Relaxed surfaces of InSe (R3m)

Miller indices refer to the conventional cell with roughly a = 4.0 Å, c = 24.9 Å. A slab's termination, or an adsorbate's site, needn't be the most stable one. Unless it was free, the lattice is the bulk crystal's, which may come from another functional.

A (0001) slab (4 In and 4 Se atoms), relaxed in r2SCAN+rVV10 with the first 4 atoms held:
8
Lattice="4.0187 0 0 -2.0094 3.4803 0 0 0 28.0767" pbc="T T F"
In 2.009 1.16 11.223
Se 0 0 12.49
Se 0 2.32 15.586
In 0 0 16.854
Se 0 0 7.171
In 2.009 1.16 8.438
In 0 0 19.64
Se 0 2.32 20.906

A (11-20) slab (14 In and 14 Se atoms), relaxed in r2SCAN+rVV10:
28
Lattice="6.9606 0 0 2.3202 8.4164 0 0 0 26.3961" pbc="T T F"
Se 2.349 4.053 7.012
Se 4.738 7.175 7.037
In 7.244 2.759 7.566
In 2.611 8.367 7.568
In 3.434 0.032 9.08
In 3.411 2.837 9.066
Se 5.721 4.132 9.176
Se 8.03 7.086 9.217
In 6.887 0.014 11.212
In 6.882 2.818 11.203
Se 2.259 4.042 11.169
Se 4.586 7.209 11.162
In 3.403 0.022 13.198
In 3.398 2.799 13.198
Se 5.719 4.09 13.198
Se 8.045 7.151 13.198
In 6.887 0.014 15.184
In 6.882 2.818 15.193
Se 2.259 4.042 15.227
Se 4.586 7.209 15.235
Se 5.721 4.132 17.22
Se 8.03 7.086 17.179
In 3.434 0.032 17.316
In 3.411 2.837 17.33
In 7.244 2.759 18.83
In 2.611 8.367 18.828
Se 2.349 4.053 19.384
Se 4.738 7.175 19.359

A (1 0 -1 10) slab (14 In and 14 Se atoms), relaxed in r2SCAN+rVV10 with the first 10 atoms held:
28
Lattice="4.0187 0 0 0 14.3324 0 0 0 28.865" pbc="T T F"
In 2.009 1.891 11.602
In 0 11.77 11.813
Se 2.009 6.391 13.301
Se 2.009 11.965 13.52
In 0 4.708 13.645
In 2.009 0.255 13.856
Se 0 9.208 15.345
Se 0 0.449 15.564
In 2.009 7.525 15.689
In 0 3.072 15.9
Se 0 12.115 7.167
In 0 7.665 7.43
In 2.009 10.555 7.953
Se 2.009 6.414 8.93
Se 2.009 0.724 9.181
In 0 13.392 9.536
In 2.009 8.699 10.113
Se 0 3.567 11.223
Se 0 9.098 11.72
Se 2.009 3.275 17.588
In 0 10.33 17.74
Se 2.009 12.015 17.8
In 2.009 5.915 17.987
Se 0 6.062 19.696
In 0 8.71 19.957
In 2.009 11.975 20.534
Se 0 13.267 21.341
Se 2.009 9.435 21.483

A (01-18) slab (14 In and 14 Se atoms), relaxed in r2SCAN+rVV10 with the first 12 atoms held:
28
Lattice="4.0187 0 0 0 12.5287 0 0 0 30.0856" pbc="T T F"
In 0 9.252 11.846
Se 0 3.092 11.961
In 2.009 4.803 12.12
Se 2.009 9.244 13.564
In 2.009 6.674 14.184
Se 2.009 0.514 14.299
In 0 2.225 14.458
Se 0 6.666 15.902
In 0 4.096 16.522
Se 0 10.465 16.637
In 2.009 12.176 16.796
Se 2.009 4.088 18.24
In 0 0.284 7.019
Se 0 8.359 7.254
In 2.009 9.995 7.847
Se 2.009 1.694 8.372
Se 2.009 5.68 9.586
In 0 7.378 9.766
In 2.009 12.068 9.785
Se 0 11.898 11.433
In 2.009 1.502 18.906
In 0 9.625 19.144
Se 2.009 7.956 19.391
Se 0 1.554 20.621
In 0 11.48 21.168
In 2.009 8.298 22.099
Se 2.009 10.923 22.766
Se 0 7.103 23.052
